Relaxed crystal structures

K2PtAs2 (Cmcm), no spin, relaxed in PBE:
{"group": "Cmcm", "cell": {"a": 10.466, "b": 7.711, "c": 7.081}, "sites": [["K", "8g", 0.1995, 0.5629, 0.25], ["Pt", "4c", 0, 0.9499, 0.25], ["As", "8f", 0, 0.2206, 0.0471]]}
